Relaxed structures from a DFT study of these cases:
- (cyclopentadienyl)tris(dimethylamido)hafnium adsorbed on a full inhibitor layer of pyridine (bound by pyridine → pyridine*; 2.5 per nm²) on bare Ru(0001)
- the reaction HfCp(NMe2)3 → C11H22HfN3* + H* (by C-H scission; HfCp(NMe2)3 = (cyclopentadienyl)tris(dimethylamido)hafnium) at a full inhibitor layer of pyridine (bound by pyridine → pyridine*; 2.5 per nm²) on bare Ru(0001)
- the reaction HfCp(NMe2)3 → Hf(C5H5)(NMe2)2* + NMe2* (HfCp(NMe2)3 = (cyclopentadienyl)tris(dimethylamido)hafnium) at a full inhibitor layer of pyridine (bound by pyridine → pyridine*; 2.5 per nm²) on bare Ru(0001)
- (cyclopentadienyl)tris(dimethylamido)hafnium adsorbed on a full inhibitor layer of pyridine (bound by pyridine → pyridine*; 2.5 per nm²), less one molecule per cell, on bare Ru(0001)
- the reaction HfCp(NMe2)3 → C11H22HfN3* + H* (by C-H scission; HfCp(NMe2)3 = (cyclopentadienyl)tris(dimethylamido)hafnium) at a full inhibitor layer of pyridine (bound by pyridine → pyridine*; 2.5 per nm²), less one molecule per cell, on bare Ru(0001)

They can include metastable forms and reference structures, such as a clean host or a free molecule. Learned potentials proposed many of the starting structures, and made any amorphous part.

A slab (C26H38HfN6Ru100), relaxed in r2SCAN+rVV10 with the first 50 atoms held:
171
Lattice="13.485 0 0 -6.7425 11.6784 0 0 0 27.5" pbc="T T F"
Ru 0 1.557 6
Ru 2.697 1.557 6
Ru 5.394 1.557 6
Ru 8.091 1.557 6
Ru 10.788 1.557 6
Ru -1.349 3.893 6
Ru 1.348 3.893 6
Ru 4.045 3.893 6
Ru 6.742 3.893 6
Ru 9.439 3.893 6
Ru -2.697 6.229 6
Ru 0 6.229 6
Ru 2.697 6.229 6
Ru 5.394 6.229 6
Ru 8.091 6.229 6
Ru -4.046 8.564 6
Ru -1.349 8.564 6
Ru 1.348 8.564 6
Ru 4.045 8.564 6
Ru 6.742 8.564 6
Ru -5.394 10.9 6
Ru -2.697 10.9 6
Ru 0 10.9 6
Ru 2.697 10.9 6
Ru 5.394 10.9 6
Ru 1.348 0.779 8.126
Ru 4.045 0.779 8.126
Ru 6.742 0.779 8.126
Ru 9.439 0.779 8.126
Ru 12.136 0.779 8.126
Ru 0 3.114 8.126
Ru 2.697 3.114 8.126
Ru 5.394 3.114 8.126
Ru 8.091 3.114 8.126
Ru 10.788 3.114 8.126
Ru -1.349 5.45 8.126
Ru 1.348 5.45 8.126
Ru 4.045 5.45 8.126
Ru 6.742 5.45 8.126
Ru 9.439 5.45 8.126
Ru -2.697 7.786 8.126
Ru 0 7.786 8.126
Ru 2.697 7.786 8.126
Ru 5.394 7.786 8.126
Ru 8.091 7.786 8.126
Ru -4.046 10.121 8.126
Ru -1.349 10.121 8.126
Ru 1.348 10.121 8.126
Ru 4.045 10.121 8.126
Ru 6.742 10.121 8.126
Ru -0.005 1.546 10.234
Ru 2.702 1.554 10.232
Ru 5.387 1.557 10.249
Ru 10.793 1.561 10.224
Ru -1.355 3.88 10.238
Ru 1.354 3.897 10.24
Ru -2.715 6.227 10.237
Ru 0.011 6.224 10.221
Ru 2.695 6.225 10.249
Ru -4.046 8.572 10.243
Ru -1.352 8.566 10.239
Ru 1.35 8.57 10.244
Ru 4.048 8.564 10.236
Ru 6.746 8.563 10.241
Ru -2.691 10.892 10.246
Ru 8.092 1.56 10.254
Ru 4.047 3.886 10.265
Ru 6.732 3.881 10.26
Ru 9.453 3.885 10.263
Ru 5.398 6.219 10.26
Ru 8.075 6.225 10.271
Ru -5.392 10.884 10.254
Ru 0.002 10.895 10.253
Ru 2.697 10.886 10.255
Ru 5.392 10.887 10.272
Ru 6.757 0.728 12.278
Ru 1.349 0.773 12.263
Ru 4.049 0.8 12.302
Ru 9.449 0.79 12.273
Ru 12.151 0.772 12.276
Ru 0.018 3.047 12.319
Ru 2.718 3.101 12.305
Ru 8.11 3.107 12.331
Ru 4.008 5.435 12.285
Ru 6.731 5.427 12.347
Ru -1.388 5.462 12.311
Ru 9.434 5.452 12.27
Ru -2.682 7.782 12.301
Ru -0.002 7.785 12.261
Ru 5.394 7.78 12.317
Ru -1.304 10.123 12.303
Ru 1.324 10.151 12.328
Ru 6.756 10.172 12.288
Ru 10.823 3.092 12.373
Ru 1.319 5.408 12.354
Ru 2.641 7.748 12.352
Ru 8.102 7.787 12.365
Ru 4.047 10.148 12.369
Ru -4.062 10.188 12.415
Ru 5.431 3.095 12.451
H 4.059 2.335 13.422
C 6.589 3.694 14.074
C 3.781 7.232 14.323
C -2.667 9.275 14.345
C -1.899 3.478 14.431
C 0.601 3.636 14.406
N 0.641 5.029 14.359
C -0.613 5.642 14.395
C -4.186 7.478 14.39
N -2.863 7.913 14.381
N 4.991 7.912 14.395
C 2.451 9.28 14.411
C 4.903 9.295 14.44
C -0.582 2.856 14.474
C -1.847 4.936 14.453
H 3.844 6.164 14.544
C 2.503 7.848 14.493
C 8.175 8.34 14.501
H -1.631 9.592 14.532
C -5.051 9.77 14.49
C 3.682 10.018 14.523
H 8.004 1.982 14.589
C -3.706 10.233 14.551
C 7.77 3.039 14.661
H 1.541 3.17 14.683
H 5.729 5.704 14.721
H 9.172 6.437 14.665
H -0.615 6.688 14.696
H 1.52 9.778 14.694
H 5.815 9.793 14.744
H -0.494 1.837 14.842
C 6.54 4.991 14.75
H -2.695 5.476 14.849
H -5.82 10.453 14.834
H 1.678 7.263 14.885
H 7.248 7.96 14.917
H 3.674 11.02 14.937
H -3.458 11.217 14.925
H 10.809 2.999 15.021
H 5.916 0.702 15.09
H 3.044 4.438 15.236
H 2.849 1.706 15.403
C 8.359 3.91 15.635
H 0.645 11.557 15.619
C 7.603 5.078 15.699
C 6.42 0.276 15.97
H 9.212 3.668 16.254
C 3.368 4.3 16.279
H -0.93 11.097 16.301
C 3.227 1.897 16.424
H 7.765 5.908 16.373
N 4.081 3.058 16.483
H 4.002 5.156 16.547
Hf 6.1 3.166 16.575
H 3.775 1.01 16.749
H 2.468 4.359 16.909
N 6.578 1.253 17.024
H 2.351 2.016 17.08
H 8.18 0.269 17.992
C 7.181 0.682 18.206
H 8.412 4.426 18.291
N 6.336 4.057 18.391
H -0.17 11.536 18.607
H 4.314 3.854 18.934
H 7.282 1.44 18.983
C 7.566 4.569 18.962
H 7.49 5.643 19.191
C 5.25 4.23 19.344
H 5.119 5.289 19.61
H 7.805 4.058 19.906
H 5.457 3.688 20.279
